Relaxed structures: Fm-3m MgO(100) on Pm-3m Ca3BiN(100)

10 cells of MgO(100) on 4 of Ca3BiN(100), with [021] along [001]; the film is strained by +4.2% and +4.2% in the plane and −2.0% along its normal. The learned potential PET-MAD placed the film on the substrate, for up to three pairs of terminations. DFT then relaxed up to 6 Å on each side of the interface, with the rest of the substrate held and the rest of the film rigid, and the same atoms of each slab alone.

The interface (20 Bi, 60 Ca, 90 Mg, 20 N and 90 O atoms), relaxed in r2SCAN+rVV10:
280
Lattice="0 9.7538 0 -9.7538 0 0 0 0 57.6" pbc="T T F"
Ca -2.958 4.874 7.192
Ca -2.958 9.751 7.192
N -2.409 2.435 7.259
Ca -0.311 2.439 7.265
N -2.409 7.312 7.259
Ca -0.311 7.316 7.265
Bi -9.688 -0.001 9.435
Bi -9.688 4.876 9.435
Ca -2.73 2.436 9.556
Ca -2.73 7.313 9.556
Ca -7.141 2.438 9.7
Bi -4.941 4.874 9.746
Ca -7.141 7.315 9.7
Bi -4.941 9.751 9.746
Ca -0.027 2.438 11.945
Ca -0.027 7.315 11.945
Ca -7.326 0.001 12.041
Ca -2.431 0 12.002
N -7.326 2.437 12.002
Ca -7.326 4.878 12.041
Ca -2.431 4.877 12.002
N -7.326 7.314 12.002
Ca -4.856 2.437 12.112
N -2.426 2.437 12.06
Ca -4.856 7.314 12.112
N -2.426 7.314 12.06
Bi -4.877 0 14.459
Bi 0 0 14.459
Ca -7.315 2.438 14.459
Ca -2.438 2.438 14.459
Bi -4.877 4.877 14.459
Bi 0 4.877 14.459
Ca -7.315 7.315 14.459
Ca -2.438 7.315 14.459
Ca -7.315 0 16.897
Ca -2.438 0 16.897
N -7.315 2.438 16.897
Ca -4.877 2.438 16.897
N -2.438 2.438 16.897
Ca 0 2.438 16.897
Ca -7.315 4.877 16.897
Ca -2.438 4.877 16.897
N -7.315 7.315 16.897
Ca -4.877 7.315 16.897
N -2.438 7.315 16.897
Ca 0 7.315 16.897
Bi -4.877 0 19.336
Bi 0 0 19.336
Ca -7.315 2.438 19.336
Ca -2.438 2.438 19.336
Bi -4.877 4.877 19.336
Bi 0 4.877 19.336
Ca -7.315 7.315 19.336
Ca -2.438 7.315 19.336
Ca -7.315 0 21.774
Ca -2.438 0 21.774
N -7.315 2.438 21.774
Ca -4.877 2.438 21.774
N -2.438 2.438 21.774
Ca 0 2.438 21.774
Ca -7.315 4.877 21.774
Ca -2.438 4.877 21.774
N -7.315 7.315 21.774
Ca -4.877 7.315 21.774
N -2.438 7.315 21.774
Ca 0 7.315 21.774
Bi -4.877 0 24.213
Bi 0 0 24.213
Ca -7.315 2.438 24.213
Ca -2.438 2.438 24.213
Bi -4.877 4.877 24.213
Bi 0 4.877 24.213
Ca -7.315 7.315 24.213
Ca -2.438 7.315 24.213
Ca -2.449 0.001 26.554
Ca -0.004 2.475 26.585
Ca -2.425 4.876 26.638
Ca -9.714 7.283 26.605
N -2.437 7.272 26.639
Ca -7.306 9.744 26.598
N -7.321 2.436 26.666
Ca -4.905 2.455 26.712
N -2.456 2.482 26.675
N -7.305 7.334 26.679
Ca -4.901 7.293 26.709
Ca -7.322 4.901 26.806
Bi -0.141 9.746 28.73
Ca -2.286 7.318 28.927
Bi -4.654 9.709 28.907
Ca -2.368 2.432 29.016
Ca -7.576 2.27 29.069
Bi -0.01 4.908 29.136
Ca -7.449 7.574 29.249
Bi -4.904 4.893 29.391
Ca -5.002 7.512 31.423
Ca -8.826 0.092 31.548
N -7.676 2.092 31.525
Ca -7.449 4.269 31.476
Ca -5.837 0.884 31.585
N -6.936 8.51 31.565
Mg -7.926 2.127 33.666
Mg -7.011 8.502 33.66
O -4.872 7.643 33.826
O -5.659 1.037 33.859
O -6.935 4.021 33.87
O -9.023 9.697 33.855
Mg -3.859 0.017 34.041
Mg -1.075 1.016 34.038
O -2.925 1.956 33.973
Mg -4.822 2.939 34.005
O -0.108 2.989 33.993
Mg -2.003 3.9 33.996
O -3.957 4.837 34.002
O -1.091 5.848 34.029
O -7.969 6.719 34.027
Mg -0.151 7.743 34.028
O -2.057 8.741 33.973
Mg -8.974 4.929 34.11
Mg -5.912 5.784 34.073
Mg -2.966 6.754 34.054
Mg -8.819 0 35.942
Mg -5.947 0.948 35.916
O -7.854 1.937 35.928
O -6.894 8.758 35.918
O -1.046 0.967 36.046
O -4.953 2.925 36.024
Mg -0.057 2.905 36.034
Mg -6.918 3.865 36.007
Mg -7.888 6.827 36.042
Mg -4.965 7.796 35.999
O -3.966 9.719 36.032
Mg -2.983 1.957 36.055
O -2.033 3.891 36.065
O -8.866 4.849 36.087
Mg -3.967 4.856 36.064
O -5.923 5.841 36.053
Mg -1.075 5.832 36.088
O -3.014 6.812 36.066
O -0.091 7.793 36.052
Mg -2.016 8.759 36.054
O -5.935 0.955 38.05
Mg -1.035 0.956 38.085
Mg -7.866 1.922 38.06
O -3.007 1.934 38.088
Mg -4.967 2.901 38.078
O -0.064 2.897 38.085
O -6.905 3.875 38.075
Mg -2.026 3.882 38.099
Mg -8.85 4.854 38.099
O -3.983 4.862 38.097
Mg -5.929 5.839 38.088
O -1.054 5.838 38.105
O -7.874 6.825 38.083
Mg -3.014 6.821 38.099
O -4.964 7.797 38.074
Mg -0.067 7.801 38.088
Mg -6.899 8.776 38.058
O -2.024 8.768 38.093
O -8.833 9.744 38.054
Mg -3.989 9.742 38.079
Mg -5.927 0.96 40.136
O -1.05 0.96 40.136
O -7.878 1.935 40.136
Mg -3.001 1.935 40.136
O -4.952 2.911 40.136
Mg -0.075 2.911 40.136
Mg -6.903 3.886 40.136
O -2.026 3.886 40.136
O -8.853 4.862 40.136
Mg -3.976 4.862 40.136
O -5.927 5.837 40.136
Mg -1.05 5.837 40.136
Mg -7.878 6.812 40.136
O -3.001 6.812 40.136
Mg -4.952 7.788 40.136
O -0.075 7.788 40.136
O -6.903 8.763 40.136
Mg -2.026 8.763 40.136
Mg -8.853 9.739 40.136
O -3.976 9.739 40.136
O -5.927 0.96 42.187
Mg -1.05 0.96 42.187
Mg -7.878 1.935 42.187
O -3.001 1.935 42.187
Mg -4.952 2.911 42.187
O -0.075 2.911 42.187
O -6.903 3.886 42.187
Mg -2.026 3.886 42.187
Mg -8.853 4.862 42.187
O -3.976 4.862 42.187
Mg -5.927 5.837 42.187
O -1.05 5.837 42.187
O -7.878 6.812 42.187
Mg -3.001 6.812 42.187
O -4.952 7.788 42.187
Mg -0.075 7.788 42.187
Mg -6.903 8.763 42.187
O -2.026 8.763 42.187
O -8.853 9.739 42.187
Mg -3.976 9.739 42.187
Mg -5.927 0.96 44.237
O -1.05 0.96 44.237
O -7.878 1.935 44.237
Mg -3.001 1.935 44.237
O -4.952 2.911 44.237
Mg -0.075 2.911 44.237
Mg -6.903 3.886 44.237
O -2.026 3.886 44.237
O -8.853 4.862 44.237
Mg -3.976 4.862 44.237
O -5.927 5.837 44.237
Mg -1.05 5.837 44.237
Mg -7.878 6.812 44.237
O -3.001 6.812 44.237
Mg -4.952 7.788 44.237
O -0.075 7.788 44.237
O -6.903 8.763 44.237
Mg -2.026 8.763 44.237
Mg -8.853 9.739 44.237
O -3.976 9.739 44.237
O -5.929 0.96 46.278
Mg -1.055 0.96 46.291
Mg -7.883 1.935 46.291
O -3.003 1.935 46.278
Mg -4.957 2.91 46.291
O -0.077 2.91 46.278
O -6.904 3.886 46.278
Mg -2.03 3.886 46.291
Mg -8.858 4.861 46.291
O -3.978 4.861 46.278
Mg -5.932 5.837 46.291
O -1.052 5.837 46.278
O -7.88 6.812 46.278
Mg -3.006 6.812 46.291
O -4.953 7.787 46.278
Mg -0.08 7.787 46.291
Mg -6.907 8.763 46.291
O -2.027 8.763 46.278
O -8.855 9.738 46.278
Mg -3.981 9.738 46.291
Mg -5.928 0.962 48.345
O -1.054 0.96 48.328
O -7.881 1.935 48.328
Mg -3.002 1.937 48.345
O -4.955 2.91 48.328
Mg -0.075 2.912 48.345
Mg -6.903 3.888 48.345
O -2.029 3.886 48.328
O -8.857 4.861 48.328
Mg -3.977 4.863 48.345
O -5.931 5.836 48.328
Mg -1.051 5.838 48.345
Mg -7.878 6.814 48.345
O -3.004 6.812 48.328
Mg -4.952 7.789 48.345
O -0.078 7.787 48.328
O -6.906 8.762 48.328
Mg -2.026 8.765 48.345
Mg -8.854 9.74 48.345
O -3.98 9.738 48.328
O -5.929 0.96 50.413
Mg -1.052 0.96 50.386
Mg -7.88 1.935 50.386
O -3.003 1.935 50.413
Mg -4.954 2.911 50.386
O -0.077 2.911 50.413
O -6.905 3.886 50.413
Mg -2.027 3.886 50.386
Mg -8.855 4.862 50.386
O -3.979 4.861 50.413
Mg -5.929 5.837 50.386
O -1.052 5.837 50.413
O -7.88 6.812 50.413
Mg -3.003 6.812 50.386
O -4.954 7.788 50.413
Mg -0.077 7.788 50.386
Mg -6.904 8.763 50.386
O -2.028 8.763 50.413
O -8.855 9.738 50.413
Mg -3.978 9.739 50.386

The strained slab of Fm-3m MgO(100) alone (90 Mg and 90 O atoms), relaxed in r2SCAN+rVV10:
180
Lattice="0 9.7538 0 -9.7538 0 0 0 0 30.24" pbc="T T F"
O -5.927 0.963 6.883
Mg -1.05 0.963 6.931
Mg -7.878 1.939 6.931
O -3.001 1.939 6.883
Mg -4.952 2.914 6.931
O -0.075 2.914 6.883
O -6.903 3.89 6.883
Mg -2.026 3.889 6.931
Mg -8.853 4.865 6.931
O -3.976 4.865 6.883
Mg -5.927 5.84 6.931
O -1.05 5.84 6.883
O -7.878 6.816 6.883
Mg -3.001 6.816 6.931
O -4.952 7.791 6.883
Mg -0.075 7.791 6.931
Mg -6.903 8.766 6.931
O -2.026 8.767 6.883
O -8.853 9.742 6.883
Mg -3.977 9.742 6.931
Mg -5.927 0.963 8.958
O -1.05 0.964 8.967
O -7.878 1.939 8.967
Mg -3.001 1.939 8.958
O -4.952 2.914 8.967
Mg -0.075 2.914 8.958
Mg -6.903 3.889 8.958
O -2.025 3.89 8.967
O -8.853 4.865 8.967
Mg -3.977 4.865 8.958
O -5.927 5.84 8.967
Mg -1.05 5.84 8.958
Mg -7.878 6.816 8.958
O -3.001 6.816 8.967
Mg -4.952 7.791 8.958
O -0.075 7.791 8.967
O -6.902 8.767 8.967
Mg -2.026 8.766 8.958
Mg -8.853 9.742 8.958
O -3.976 9.742 8.967
O -5.927 0.964 11.015
Mg -1.05 0.963 11.018
Mg -7.878 1.939 11.018
O -3 1.939 11.015
Mg -4.951 2.914 11.018
O -0.074 2.914 11.015
O -6.902 3.89 11.015
Mg -2.025 3.889 11.018
Mg -8.853 4.865 11.018
O -3.976 4.865 11.015
Mg -5.927 5.84 11.018
O -1.05 5.84 11.015
O -7.877 6.816 11.015
Mg -3.001 6.816 11.018
O -4.951 7.791 11.015
Mg -0.074 7.791 11.018
Mg -6.902 8.766 11.018
O -2.025 8.767 11.015
O -8.853 9.742 11.015
Mg -3.976 9.742 11.018
Mg -5.926 0.963 13.07
O -1.049 0.963 13.07
O -7.877 1.939 13.07
Mg -3 1.939 13.07
O -4.951 2.914 13.07
Mg -0.074 2.914 13.07
Mg -6.902 3.89 13.07
O -2.025 3.89 13.07
O -8.852 4.865 13.07
Mg -3.975 4.865 13.07
O -5.926 5.84 13.07
Mg -1.049 5.84 13.07
Mg -7.877 6.816 13.07
O -3 6.816 13.07
Mg -4.951 7.791 13.07
O -0.074 7.791 13.07
O -6.902 8.767 13.07
Mg -2.025 8.767 13.07
Mg -8.852 9.742 13.07
O -3.975 9.742 13.07
O -5.926 0.963 15.12
Mg -1.049 0.963 15.12
Mg -7.877 1.939 15.12
O -3 1.939 15.12
Mg -4.951 2.914 15.12
O -0.074 2.914 15.12
O -6.902 3.89 15.12
Mg -2.025 3.89 15.12
Mg -8.852 4.865 15.12
O -3.975 4.865 15.12
Mg -5.926 5.84 15.12
O -1.049 5.84 15.12
O -7.877 6.816 15.12
Mg -3 6.816 15.12
O -4.951 7.791 15.12
Mg -0.074 7.791 15.12
Mg -6.902 8.767 15.12
O -2.025 8.767 15.12
O -8.852 9.742 15.12
Mg -3.975 9.742 15.12
Mg -5.926 0.963 17.17
O -1.049 0.963 17.17
O -7.877 1.939 17.17
Mg -3 1.939 17.17
O -4.951 2.914 17.17
Mg -0.074 2.914 17.17
Mg -6.902 3.89 17.17
O -2.025 3.89 17.17
O -8.852 4.865 17.17
Mg -3.975 4.865 17.17
O -5.926 5.84 17.17
Mg -1.049 5.84 17.17
Mg -7.877 6.816 17.17
O -3 6.816 17.17
Mg -4.951 7.791 17.17
O -0.074 7.791 17.17
O -6.902 8.767 17.17
Mg -2.025 8.767 17.17
Mg -8.852 9.742 17.17
O -3.975 9.742 17.17
O -5.928 0.963 19.211
Mg -1.054 0.963 19.224
Mg -7.882 1.938 19.224
O -3.002 1.938 19.211
Mg -4.956 2.914 19.224
O -0.075 2.914 19.211
O -6.903 3.889 19.211
Mg -2.03 3.889 19.224
Mg -8.857 4.864 19.224
O -3.977 4.864 19.211
Mg -5.931 5.84 19.224
O -1.051 5.84 19.211
O -7.878 6.815 19.211
Mg -3.005 6.815 19.224
O -4.952 7.79 19.211
Mg -0.079 7.791 19.224
Mg -6.906 8.766 19.224
O -2.026 8.766 19.211
O -8.854 9.741 19.211
Mg -3.98 9.742 19.224
Mg -5.927 0.965 21.279
O -1.053 0.963 21.261
O -7.88 1.938 21.261
Mg -3 1.94 21.279
O -4.954 2.913 21.261
Mg -0.074 2.916 21.279
Mg -6.902 3.891 21.279
O -2.028 3.889 21.261
O -8.856 4.864 21.261
Mg -3.976 4.866 21.279
O -5.93 5.84 21.261
Mg -1.05 5.842 21.279
Mg -7.877 6.817 21.279
O -3.003 6.815 21.261
Mg -4.951 7.793 21.279
O -0.077 7.79 21.261
O -6.905 8.766 21.261
Mg -2.025 8.768 21.279
Mg -8.853 9.743 21.279
O -3.979 9.741 21.261
O -5.928 0.963 23.346
Mg -1.051 0.963 23.32
Mg -7.879 1.939 23.32
O -3.002 1.939 23.346
Mg -4.953 2.914 23.32
O -0.076 2.914 23.346
O -6.904 3.889 23.346
Mg -2.026 3.889 23.32
Mg -8.854 4.865 23.32
O -3.978 4.865 23.346
Mg -5.928 5.84 23.32
O -1.052 5.84 23.346
O -7.879 6.816 23.346
Mg -3.002 6.816 23.32
O -4.953 7.791 23.346
Mg -0.076 7.791 23.32
Mg -6.903 8.766 23.32
O -2.027 8.766 23.346
O -8.854 9.742 23.346
Mg -3.977 9.742 23.32

The interface (20 Bi, 60 Ca, 90 Mg, 20 N and 90 O atoms), relaxed in r2SCAN+rVV10:
280
Lattice="0 9.7538 0 -9.7538 0 0 0 0 57.6" pbc="T T F"
Bi -0.25 4.872 7.019
Bi -0.25 9.749 7.019
Ca -2.229 2.439 7.051
Ca -2.229 7.316 7.051
Ca -7.418 0 9.15
Ca -9.584 2.435 9.19
Ca -7.418 4.877 9.15
Ca -9.584 7.312 9.19
N -2.609 2.434 9.324
N -2.609 7.311 9.324
N -7.249 2.434 9.524
Ca -2.311 4.875 9.485
N -7.249 7.311 9.524
Ca -2.311 9.752 9.485
Ca -4.941 2.437 9.668
Ca -4.941 7.313 9.668
Ca -7.392 2.436 11.846
Ca -7.392 7.313 11.846
Ca -2.379 2.436 11.851
Bi -4.867 4.875 11.858
Bi -0.002 4.875 11.891
Ca -2.379 7.313 11.851
Bi -4.867 9.752 11.858
Bi -0.002 9.752 11.891
Ca -7.315 0 14.287
Ca -2.438 0 14.287
N -7.315 2.438 14.287
Ca -4.877 2.438 14.287
N -2.438 2.438 14.287
Ca 0 2.438 14.287
Ca -7.315 4.877 14.287
Ca -2.438 4.877 14.287
N -7.315 7.315 14.287
Ca -4.877 7.315 14.287
N -2.438 7.315 14.287
Ca 0 7.315 14.287
Bi -4.877 0 16.726
Bi 0 0 16.726
Ca -7.315 2.438 16.726
Ca -2.438 2.438 16.726
Bi -4.877 4.877 16.726
Bi 0 4.877 16.726
Ca -7.315 7.315 16.726
Ca -2.438 7.315 16.726
Ca -7.315 0 19.164
Ca -2.438 0 19.164
N -7.315 2.438 19.164
Ca -4.877 2.438 19.164
N -2.438 2.438 19.164
Ca 0 2.438 19.164
Ca -7.315 4.877 19.164
Ca -2.438 4.877 19.164
N -7.315 7.315 19.164
Ca -4.877 7.315 19.164
N -2.438 7.315 19.164
Ca 0 7.315 19.164
Bi -4.877 0 21.603
Bi 0 0 21.603
Ca -7.315 2.438 21.603
Ca -2.438 2.438 21.603
Bi -4.877 4.877 21.603
Bi 0 4.877 21.603
Ca -7.315 7.315 21.603
Ca -2.438 7.315 21.603
Ca -7.315 0 24.041
Ca -2.438 0 24.041
N -7.315 2.438 24.041
Ca -4.877 2.438 24.041
N -2.438 2.438 24.041
Ca 0 2.438 24.041
Ca -7.315 4.877 24.041
Ca -2.438 4.877 24.041
N -7.315 7.315 24.041
Ca -4.877 7.315 24.041
N -2.438 7.315 24.041
Ca 0 7.315 24.041
Bi -4.879 9.753 26.444
Ca -7.258 2.438 26.473
Ca -2.49 2.437 26.462
Bi -9.731 4.873 26.5
Bi -4.884 4.875 26.451
Ca -7.262 7.31 26.472
Ca -2.501 7.314 26.464
Bi -9.73 9.753 26.496
Ca -0.041 2.427 28.721
Ca -0.045 7.319 28.716
N -2.347 2.438 28.76
N -2.355 7.31 28.76
Ca -7.192 4.887 28.878
Ca -7.156 9.733 28.854
N -7.455 2.426 29.066
Ca -4.675 2.454 29.092
Ca -2.511 4.882 29.066
N -7.472 7.315 29.06
Ca -4.7 7.292 29.117
Ca -2.529 9.743 29.068
Bi -5.017 4.88 31.203
Bi -4.97 9.736 31.161
Ca -6.982 2.393 31.332
Ca -7.072 7.333 31.472
O -7.489 7.359 33.84
Mg -3.535 0.51 34.072
O -8.435 0.574 34.09
O -2.558 2.47 34.143
O -9.397 3.442 34.121
Mg -4.521 3.447 34.111
Mg -5.383 6.317 34.143
O -0.612 6.371 34.114
O -1.578 9.298 34.125
Mg -6.406 9.383 34.11
Mg -0.647 1.51 34.181
O -5.579 1.577 34.173
O -6.556 4.399 34.209
Mg -1.634 4.424 34.183
Mg -8.449 5.356 34.19
O -3.499 5.4 34.227
Mg -2.588 7.343 34.173
Mg -9.451 8.346 34.166
O -4.511 8.287 34.2
Mg -7.473 2.503 34.352
Mg -8.431 0.512 36.212
O -3.557 0.529 36.193
Mg -5.479 1.513 36.217
O -0.623 1.493 36.218
Mg -2.594 2.466 36.201
Mg -9.432 3.45 36.239
O -4.526 3.454 36.22
Mg -6.466 4.444 36.235
O -1.577 4.418 36.229
O -8.435 5.434 36.212
Mg -3.534 5.389 36.234
O -5.533 6.38 36.201
Mg -0.625 6.38 36.206
Mg -7.439 7.36 36.191
O -2.547 7.359 36.229
O -9.371 8.325 36.188
Mg -4.525 8.329 36.205
O -6.5 9.29 36.178
Mg -1.621 9.308 36.201
O -7.488 2.472 36.291
O -8.432 0.513 38.271
Mg -3.552 0.524 38.266
O -5.502 1.493 38.267
Mg -0.63 1.494 38.271
Mg -7.46 2.474 38.29
O -2.578 2.472 38.267
O -9.41 3.457 38.28
Mg -4.525 3.45 38.272
O -6.478 4.434 38.276
Mg -1.596 4.424 38.277
Mg -8.429 5.413 38.272
O -3.551 5.405 38.271
Mg -5.506 6.384 38.27
O -0.619 6.384 38.269
O -7.45 7.358 38.263
Mg -2.568 7.356 38.271
Mg -9.398 8.327 38.267
O -4.53 8.329 38.261
Mg -6.482 9.302 38.263
O -1.598 9.305 38.263
Mg -8.428 0.526 40.324
O -3.551 0.526 40.324
Mg -5.502 1.501 40.324
O -0.625 1.501 40.324
O -7.453 2.476 40.324
Mg -2.576 2.476 40.324
Mg -9.404 3.452 40.324
O -4.527 3.452 40.324
Mg -6.478 4.427 40.324
O -1.601 4.427 40.324
O -8.428 5.403 40.324
Mg -3.551 5.403 40.324
O -5.502 6.378 40.324
Mg -0.625 6.378 40.324
Mg -7.453 7.353 40.324
O -2.576 7.353 40.324
O -9.404 8.329 40.324
Mg -4.527 8.329 40.324
O -6.478 9.304 40.324
Mg -1.601 9.304 40.324
O -8.428 0.526 42.374
Mg -3.551 0.526 42.374
O -5.502 1.501 42.374
Mg -0.625 1.501 42.374
Mg -7.453 2.476 42.374
O -2.576 2.476 42.374
O -9.404 3.452 42.374
Mg -4.527 3.452 42.374
O -6.478 4.427 42.374
Mg -1.601 4.427 42.374
Mg -8.428 5.403 42.374
O -3.551 5.403 42.374
Mg -5.502 6.378 42.374
O -0.625 6.378 42.374
O -7.453 7.353 42.374
Mg -2.576 7.353 42.374
Mg -9.404 8.329 42.374
O -4.527 8.329 42.374
Mg -6.478 9.304 42.374
O -1.601 9.304 42.374
Mg -8.428 0.526 44.424
O -3.551 0.526 44.424
Mg -5.502 1.501 44.424
O -0.625 1.501 44.424
O -7.453 2.476 44.424
Mg -2.576 2.476 44.424
Mg -9.404 3.452 44.424
O -4.527 3.452 44.424
Mg -6.478 4.427 44.424
O -1.601 4.427 44.424
O -8.428 5.403 44.424
Mg -3.551 5.403 44.424
O -5.502 6.378 44.424
Mg -0.625 6.378 44.424
Mg -7.453 7.353 44.424
O -2.576 7.353 44.424
O -9.404 8.329 44.424
Mg -4.527 8.329 44.424
O -6.478 9.304 44.424
Mg -1.601 9.304 44.424
O -8.43 0.525 46.465
Mg -3.556 0.525 46.478
O -5.504 1.5 46.465
Mg -0.63 1.501 46.478
Mg -7.458 2.476 46.478
O -2.578 2.476 46.465
O -9.405 3.451 46.465
Mg -4.532 3.451 46.478
O -6.479 4.427 46.465
Mg -1.605 4.427 46.478
Mg -8.433 5.402 46.478
O -3.553 5.402 46.465
Mg -5.507 6.378 46.478
O -0.627 6.377 46.465
O -7.455 7.353 46.465
Mg -2.581 7.353 46.478
Mg -9.409 8.328 46.478
O -4.529 8.328 46.465
Mg -6.482 9.304 46.478
O -1.602 9.303 46.465
Mg -8.429 0.527 48.533
O -3.555 0.525 48.515
Mg -5.503 1.502 48.533
O -0.629 1.5 48.515
O -7.456 2.476 48.515
Mg -2.577 2.478 48.533
Mg -9.404 3.453 48.533
O -4.53 3.451 48.515
Mg -6.478 4.428 48.533
O -1.604 4.426 48.515
O -8.432 5.402 48.515
Mg -3.552 5.404 48.533
O -5.506 6.377 48.515
Mg -0.626 6.379 48.533
Mg -7.454 7.355 48.533
O -2.579 7.353 48.515
O -9.407 8.328 48.515
Mg -4.527 8.33 48.533
O -6.481 9.303 48.515
Mg -1.601 9.306 48.533
O -8.431 0.525 50.6
Mg -3.553 0.525 50.574
O -5.504 1.501 50.6
Mg -0.627 1.501 50.574
Mg -7.455 2.476 50.574
O -2.578 2.476 50.6
O -9.406 3.452 50.6
Mg -4.529 3.452 50.574
O -6.48 4.427 50.6
Mg -1.603 4.427 50.574
Mg -8.43 5.402 50.574
O -3.554 5.402 50.6
Mg -5.504 6.378 50.574
O -0.627 6.378 50.6
O -7.455 7.353 50.6
Mg -2.578 7.353 50.574
Mg -9.406 8.329 50.574
O -4.529 8.329 50.6
Mg -6.479 9.304 50.574
O -1.603 9.304 50.6
